Relaxed structures from a DFT study of the reaction C5H5* → C5H4* + H* (ligand's decomposition on a metal; following CpH → C5H5* + H) on bare Ir(111)

They can include metastable forms and reference structures, such as a clean host or a free molecule. Learned potentials proposed many of the starting structures, and made any amorphous part.

A slab (C5H5Ir64), relaxed in r2SCAN+rVV10 with the first 32 atoms held:
74
Lattice="10.8437 0 0 -5.4218 9.3909 0 0 0 22.5" pbc="T T F"
Ir 0 1.565 6
Ir 2.711 1.565 6
Ir 5.422 1.565 6
Ir 8.133 1.565 6
Ir -1.355 3.913 6
Ir 1.355 3.913 6
Ir 4.066 3.913 6
Ir 6.777 3.913 6
Ir -2.711 6.261 6
Ir 0 6.261 6
Ir 2.711 6.261 6
Ir 5.422 6.261 6
Ir -4.066 8.608 6
Ir -1.355 8.608 6
Ir 1.355 8.608 6
Ir 4.066 8.608 6
Ir 1.355 0.783 8.213
Ir 4.066 0.783 8.213
Ir 6.777 0.783 8.213
Ir 9.488 0.783 8.213
Ir 0 3.13 8.213
Ir 2.711 3.13 8.213
Ir 5.422 3.13 8.213
Ir 8.133 3.13 8.213
Ir -1.356 5.478 8.213
Ir 1.355 5.478 8.213
Ir 4.066 5.478 8.213
Ir 6.777 5.478 8.213
Ir -2.711 7.826 8.213
Ir 0 7.826 8.213
Ir 2.711 7.826 8.213
Ir 5.422 7.826 8.213
Ir 0.001 0.007 10.386
Ir 2.709 0.028 10.42
Ir 5.412 0.004 10.385
Ir 8.127 0.001 10.385
Ir 6.765 2.348 10.388
Ir -1.352 2.351 10.386
Ir 1.364 2.356 10.412
Ir 4.051 2.358 10.41
Ir 0.02 4.685 10.419
Ir 2.709 4.68 10.41
Ir 5.407 4.692 10.397
Ir 8.129 4.698 10.383
Ir -4.068 7.045 10.384
Ir -1.36 7.043 10.386
Ir 1.351 7.037 10.385
Ir 4.058 7.038 10.389
Ir -0.045 1.54 12.546
Ir 5.456 1.544 12.554
Ir 8.126 1.563 12.562
Ir -1.385 3.918 12.558
Ir 4.086 3.924 12.621
Ir 6.783 3.913 12.559
Ir -2.717 6.256 12.565
Ir -0.017 6.275 12.564
Ir 2.709 6.301 12.552
Ir 5.426 6.268 12.56
Ir -4.078 8.581 12.558
Ir -1.351 8.587 12.563
Ir 1.352 8.607 12.566
Ir 4.061 8.604 12.564
Ir 2.711 1.52 12.757
Ir 1.317 3.933 12.753
C 3.585 3.642 14.666
C 2.001 1.862 14.793
C 3.396 2.168 14.754
C 1.254 3.148 14.791
C 2.211 4.208 14.751
H 4.168 1.513 15.138
H 2.024 5.204 15.135
H 1.586 0.963 15.23
H 0.266 3.235 15.225
H 4.363 4.093 15.278

A slab (C5H5Ir64), relaxed in r2SCAN+rVV10 with the first 32 atoms held:
74
Lattice="10.8437 0 0 -5.4218 9.3909 0 0 0 22.5" pbc="T T F"
Ir 0 1.565 6
Ir 2.711 1.565 6
Ir 5.422 1.565 6
Ir 8.133 1.565 6
Ir -1.356 3.913 6
Ir 1.356 3.913 6
Ir 4.066 3.913 6
Ir 6.777 3.913 6
Ir -2.711 6.261 6
Ir 0 6.261 6
Ir 2.711 6.261 6
Ir 5.422 6.261 6
Ir -4.066 8.608 6
Ir -1.356 8.608 6
Ir 1.356 8.608 6
Ir 4.066 8.608 6
Ir 1.356 0.783 8.214
Ir 4.066 0.783 8.214
Ir 6.777 0.783 8.214
Ir 9.488 0.783 8.214
Ir 0 3.13 8.214
Ir 2.711 3.13 8.214
Ir 5.422 3.13 8.214
Ir 8.133 3.13 8.214
Ir -1.356 5.478 8.214
Ir 1.356 5.478 8.214
Ir 4.066 5.478 8.214
Ir 6.777 5.478 8.214
Ir -2.711 7.826 8.214
Ir 0 7.826 8.214
Ir 2.711 7.826 8.214
Ir 5.422 7.826 8.214
Ir 0.001 0.021 10.403
Ir 2.705 0.02 10.403
Ir 5.413 0.004 10.386
Ir 8.135 0.004 10.386
Ir -1.341 2.34 10.409
Ir 1.353 2.349 10.421
Ir 4.045 2.339 10.409
Ir 6.774 2.348 10.388
Ir -2.703 4.69 10.385
Ir 0.007 4.685 10.399
Ir 2.698 4.686 10.4
Ir 5.406 4.689 10.386
Ir -1.357 7.046 10.389
Ir 1.353 7.041 10.387
Ir 4.063 7.047 10.39
Ir -4.07 7.06 10.39
Ir -1.392 3.931 12.548
Ir 4.102 3.932 12.548
Ir -4.066 8.567 12.542
Ir 5.442 1.555 12.564
Ir 8.111 1.556 12.563
Ir 1.356 3.944 12.636
Ir 6.778 3.919 12.563
Ir -2.713 6.256 12.563
Ir -0.003 6.273 12.563
Ir 2.714 6.275 12.565
Ir 5.425 6.257 12.563
Ir -1.335 8.593 12.56
Ir 1.356 8.605 12.566
Ir 4.045 8.594 12.56
Ir -0.03 1.558 12.752
Ir 2.743 1.556 12.754
C 1.358 3.369 14.674
C 0.61 1.103 14.792
C 2.096 1.099 14.792
C 0.175 2.465 14.753
C 2.538 2.46 14.753
H -0.778 2.805 15.138
H 3.491 2.795 15.143
H 0.037 0.29 15.219
H 2.664 0.284 15.22
H 1.36 4.259 15.3

A slab (C5H5Ir64), relaxed in r2SCAN+rVV10 with the first 32 atoms held:
74
Lattice="10.8437 0 0 -5.4218 9.3909 0 0 0 22.5" pbc="T T F"
Ir 0 1.565 6
Ir 2.711 1.565 6
Ir 5.422 1.565 6
Ir 8.133 1.565 6
Ir -1.355 3.913 6
Ir 1.355 3.913 6
Ir 4.066 3.913 6
Ir 6.777 3.913 6
Ir -2.711 6.261 6
Ir 0 6.261 6
Ir 2.711 6.261 6
Ir 5.422 6.261 6
Ir -4.066 8.608 6
Ir -1.355 8.608 6
Ir 1.355 8.608 6
Ir 4.066 8.608 6
Ir 1.355 0.783 8.213
Ir 4.066 0.783 8.213
Ir 6.777 0.783 8.213
Ir 9.488 0.783 8.213
Ir 0 3.13 8.213
Ir 2.711 3.13 8.213
Ir 5.422 3.13 8.213
Ir 8.133 3.13 8.213
Ir -1.356 5.478 8.213
Ir 1.355 5.478 8.213
Ir 4.066 5.478 8.213
Ir 6.777 5.478 8.213
Ir -2.711 7.826 8.213
Ir 0 7.826 8.213
Ir 2.711 7.826 8.213
Ir 5.422 7.826 8.213
Ir 0.002 0.017 10.4
Ir 2.708 0.022 10.409
Ir 5.414 0.006 10.386
Ir 8.134 0.004 10.386
Ir -1.343 2.347 10.399
Ir 1.353 2.349 10.421
Ir 4.045 2.343 10.402
Ir 6.773 2.348 10.389
Ir -2.702 4.691 10.384
Ir 0.014 4.687 10.408
Ir 2.694 4.684 10.403
Ir 5.406 4.69 10.39
Ir -1.357 7.045 10.387
Ir 1.354 7.039 10.386
Ir 4.062 7.045 10.39
Ir -4.069 7.06 10.386
Ir -1.389 3.935 12.548
Ir 4.102 3.934 12.542
Ir -4.065 8.568 12.548
Ir -0.027 1.549 12.636
Ir 5.445 1.555 12.56
Ir 8.119 1.561 12.563
Ir 6.78 3.917 12.562
Ir -2.716 6.257 12.563
Ir -0.003 6.283 12.563
Ir 2.713 6.286 12.56
Ir 5.427 6.26 12.563
Ir -1.336 8.595 12.563
Ir 1.358 8.61 12.565
Ir 4.055 8.599 12.565
Ir 2.735 1.542 12.754
Ir 1.347 3.943 12.752
C 0.474 1.835 14.674
C 1.851 1.269 14.753
C 2.808 2.332 14.792
C 0.664 3.311 14.753
C 2.061 3.617 14.792
H 2.038 0.276 15.144
H -0.108 3.966 15.138
H 3.799 2.249 15.22
H 2.478 4.519 15.22
H -0.296 1.388 15.3

A slab (C5H5Ir64), relaxed in r2SCAN+rVV10 with the first 32 atoms held:
74
Lattice="10.8437 0 0 -5.4218 9.3909 0 0 0 22.5" pbc="T T F"
Ir 0 1.565 6
Ir 2.711 1.565 6
Ir 5.422 1.565 6
Ir 8.133 1.565 6
Ir -1.355 3.913 6
Ir 1.355 3.913 6
Ir 4.066 3.913 6
Ir 6.777 3.913 6
Ir -2.711 6.261 6
Ir 0 6.261 6
Ir 2.711 6.261 6
Ir 5.422 6.261 6
Ir -4.066 8.608 6
Ir -1.355 8.608 6
Ir 1.355 8.608 6
Ir 4.066 8.608 6
Ir 1.355 0.783 8.213
Ir 4.066 0.783 8.213
Ir 6.777 0.783 8.213
Ir 9.488 0.783 8.213
Ir 0 3.13 8.213
Ir 2.711 3.13 8.213
Ir 5.422 3.13 8.213
Ir 8.133 3.13 8.213
Ir -1.356 5.478 8.213
Ir 1.355 5.478 8.213
Ir 4.066 5.478 8.213
Ir 6.777 5.478 8.213
Ir -2.711 7.826 8.213
Ir 0 7.826 8.213
Ir 2.711 7.826 8.213
Ir 5.422 7.826 8.213
Ir -0.004 0.011 10.394
Ir 2.705 0.014 10.397
Ir 5.418 0.005 10.394
Ir 8.128 0.004 10.391
Ir -1.353 2.343 10.407
Ir 4.055 2.343 10.399
Ir 6.773 2.345 10.398
Ir 1.352 2.351 10.426
Ir -2.707 4.691 10.391
Ir 0.005 4.69 10.404
Ir 2.7 4.692 10.395
Ir 5.413 4.69 10.381
Ir -1.356 7.048 10.394
Ir 1.352 7.049 10.386
Ir 4.064 7.046 10.386
Ir -4.067 7.053 10.378
Ir 4.101 3.931 12.546
Ir -4.064 8.567 12.546
Ir -0.028 1.543 12.633
Ir 5.391 1.581 12.596
Ir 8.145 1.577 12.588
Ir -1.372 3.924 12.566
Ir 6.78 3.934 12.566
Ir 1.358 3.954 12.631
Ir -2.712 6.256 12.565
Ir -0.005 6.276 12.56
Ir 2.719 6.277 12.559
Ir 5.428 6.256 12.562
Ir -1.372 8.601 12.572
Ir 1.354 8.574 12.595
Ir 4.069 8.584 12.561
Ir 2.733 1.549 12.713
H 6.777 0.766 13.604
C 1.664 2.151 14.298
C 0.433 1.51 14.767
C 1.603 3.545 14.752
H 0.402 0.459 15.033
H 2.502 4.085 15.031
C -0.305 2.509 15.535
C 0.372 3.69 15.525
H -1.25 2.317 16.024
H 0.066 4.608 16.007

A slab (C5H5Ir64), relaxed in r2SCAN+rVV10 with the first 32 atoms held:
74
Lattice="10.8437 0 0 -5.4218 9.3909 0 0 0 22.5" pbc="T T F"
Ir 0 1.565 6
Ir 2.711 1.565 6
Ir 5.422 1.565 6
Ir 8.133 1.565 6
Ir -1.355 3.913 6
Ir 1.355 3.913 6
Ir 4.066 3.913 6
Ir 6.777 3.913 6
Ir -2.711 6.261 6
Ir 0 6.261 6
Ir 2.711 6.261 6
Ir 5.422 6.261 6
Ir -4.066 8.608 6
Ir -1.355 8.608 6
Ir 1.355 8.608 6
Ir 4.066 8.608 6
Ir 1.355 0.783 8.213
Ir 4.066 0.783 8.213
Ir 6.777 0.783 8.213
Ir 9.488 0.783 8.213
Ir 0 3.13 8.213
Ir 2.711 3.13 8.213
Ir 5.422 3.13 8.213
Ir 8.133 3.13 8.213
Ir -1.356 5.478 8.213
Ir 1.355 5.478 8.213
Ir 4.066 5.478 8.213
Ir 6.777 5.478 8.213
Ir -2.711 7.826 8.213
Ir 0 7.826 8.213
Ir 2.711 7.826 8.213
Ir 5.422 7.826 8.213
Ir -0.002 0.011 10.403
Ir 2.707 0.009 10.406
Ir 5.416 0.001 10.385
Ir 8.132 0.001 10.386
Ir 1.354 2.346 10.426
Ir 4.056 2.346 10.393
Ir -1.35 2.352 10.397
Ir 6.775 2.351 10.385
Ir -2.705 4.696 10.383
Ir 0.005 4.687 10.405
Ir 2.699 4.687 10.396
Ir 5.412 4.694 10.381
Ir -1.356 7.041 10.399
Ir 1.347 7.037 10.391
Ir 4.061 7.045 10.394
Ir -4.064 7.051 10.392
Ir 4.096 3.938 12.547
Ir -0.034 1.544 12.634
Ir 2.747 1.547 12.636
Ir 5.442 1.559 12.559
Ir 8.114 1.559 12.559
Ir -1.392 3.902 12.568
Ir 6.761 3.91 12.564
Ir -2.747 6.277 12.595
Ir 0.032 6.275 12.599
Ir 2.712 6.259 12.571
Ir 5.424 6.26 12.565
Ir -4.069 8.591 12.567
Ir -1.339 8.614 12.562
Ir 1.356 8.611 12.564
Ir 4.051 8.595 12.561
Ir 1.374 3.93 12.714
H -1.369 5.491 13.601
C 1.379 2.707 14.302
C 0.203 1.955 14.757
C 2.55 1.96 14.769
H -0.714 2.463 15.039
H 3.475 2.46 15.037
C 0.695 0.817 15.529
C 2.057 0.82 15.535
H 0.054 0.093 16.012
H 2.697 0.1 16.025

A slab (C5H5Ir64), relaxed in r2SCAN+rVV10 with the first 32 atoms held:
74
Lattice="10.8437 0 0 -5.4218 9.3909 0 0 0 22.5" pbc="T T F"
Ir 0 1.565 6
Ir 2.711 1.565 6
Ir 5.422 1.565 6
Ir 8.133 1.565 6
Ir -1.355 3.913 6
Ir 1.355 3.913 6
Ir 4.066 3.913 6
Ir 6.777 3.913 6
Ir -2.711 6.261 6
Ir 0 6.261 6
Ir 2.711 6.261 6
Ir 5.422 6.261 6
Ir -4.066 8.608 6
Ir -1.355 8.608 6
Ir 1.355 8.608 6
Ir 4.066 8.608 6
Ir 1.355 0.783 8.213
Ir 4.066 0.783 8.213
Ir 6.777 0.783 8.213
Ir 9.488 0.783 8.213
Ir 0 3.13 8.213
Ir 2.711 3.13 8.213
Ir 5.422 3.13 8.213
Ir 8.133 3.13 8.213
Ir -1.356 5.478 8.213
Ir 1.355 5.478 8.213
Ir 4.066 5.478 8.213
Ir 6.777 5.478 8.213
Ir -2.711 7.826 8.213
Ir 0 7.826 8.213
Ir 2.711 7.826 8.213
Ir 5.422 7.826 8.213
Ir 0.001 0.011 10.396
Ir 2.707 0.016 10.406
Ir 5.411 0.006 10.394
Ir 8.129 0.002 10.385
Ir -1.348 2.347 10.403
Ir 1.355 2.348 10.428
Ir 4.049 2.343 10.406
Ir 6.769 2.344 10.393
Ir -2.705 4.692 10.392
Ir 0.004 4.689 10.403
Ir 2.702 4.689 10.395
Ir 5.411 4.691 10.38
Ir 1.352 7.045 10.385
Ir 4.065 7.044 10.383
Ir -4.068 7.055 10.38
Ir -1.357 7.051 10.393
Ir -0.036 1.545 12.629
Ir 5.448 1.582 12.595
Ir 8.114 1.557 12.557
Ir -1.376 3.924 12.569
Ir 4.1 3.945 12.551
Ir 6.779 3.918 12.564
Ir 1.355 3.955 12.627
Ir -2.714 6.256 12.564
Ir -0.003 6.28 12.558
Ir 2.716 6.279 12.558
Ir 5.429 6.257 12.562
Ir -4.078 8.562 12.551
Ir -1.357 8.576 12.594
Ir 1.37 8.599 12.567
Ir 4.053 8.595 12.559
Ir 2.7 1.571 12.76
H 4.072 0.774 13.664
C 1.594 2.204 14.319
C 0.36 1.561 14.77
C 1.531 3.596 14.766
H 0.332 0.514 15.052
H 2.424 4.14 15.052
C -0.4 2.569 15.507
C 0.279 3.749 15.505
H -1.358 2.382 15.972
H -0.039 4.672 15.971

A slab (C5H5Ir64), relaxed in r2SCAN+rVV10 with the first 32 atoms held:
74
Lattice="10.8437 0 0 -5.4218 9.3909 0 0 0 22.5" pbc="T T F"
Ir 0 1.565 6
Ir 2.711 1.565 6
Ir 5.422 1.565 6
Ir 8.133 1.565 6
Ir -1.356 3.913 6
Ir 1.356 3.913 6
Ir 4.066 3.913 6
Ir 6.777 3.913 6
Ir -2.711 6.261 6
Ir 0 6.261 6
Ir 2.711 6.261 6
Ir 5.422 6.261 6
Ir -4.066 8.608 6
Ir -1.356 8.608 6
Ir 1.356 8.608 6
Ir 4.066 8.608 6
Ir 1.356 0.783 8.214
Ir 4.066 0.783 8.214
Ir 6.777 0.783 8.214
Ir 9.488 0.783 8.214
Ir 0 3.13 8.214
Ir 2.711 3.13 8.214
Ir 5.422 3.13 8.214
Ir 8.133 3.13 8.214
Ir -1.356 5.478 8.214
Ir 1.356 5.478 8.214
Ir 4.066 5.478 8.214
Ir 6.777 5.478 8.214
Ir -2.711 7.826 8.214
Ir 0 7.826 8.214
Ir 2.711 7.826 8.214
Ir 5.422 7.826 8.214
Ir 0.003 0.011 10.388
Ir 2.707 0.029 10.416
Ir 5.408 0.006 10.392
Ir 8.129 0.005 10.386
Ir 4.038 2.338 10.417
Ir -1.362 2.359 10.404
Ir 1.345 2.356 10.395
Ir 6.771 2.352 10.391
Ir -2.686 4.683 10.421
Ir -0.006 4.699 10.404
Ir 2.707 4.689 10.387
Ir 5.425 4.685 10.393
Ir -4.052 7.044 10.392
Ir -1.361 7.043 10.395
Ir 1.347 7.043 10.383
Ir 4.071 7.041 10.374
Ir -0.032 1.496 12.541
Ir 1.401 3.969 12.538
Ir -4.059 8.559 12.549
Ir 4.054 8.576 12.549
Ir 8.082 1.543 12.563
Ir 5.411 1.557 12.577
Ir 4.108 3.93 12.552
Ir 6.785 3.897 12.578
Ir -2.724 6.256 12.597
Ir 0.02 6.328 12.581
Ir 2.729 6.283 12.551
Ir 5.424 6.257 12.562
Ir -1.355 8.636 12.577
Ir 1.356 8.606 12.564
Ir 2.674 1.58 12.846
Ir -1.346 3.847 12.867
H -1.34 5.477 13.663
C -0.063 3.085 14.305
C 0.101 1.65 14.614
C 1.248 3.721 14.593
C 1.541 1.399 14.875
C 2.227 2.639 14.865
H 10.172 1.064 15.097
H 1.312 4.674 15.106
H 1.901 0.503 15.362
H 3.177 2.817 15.35
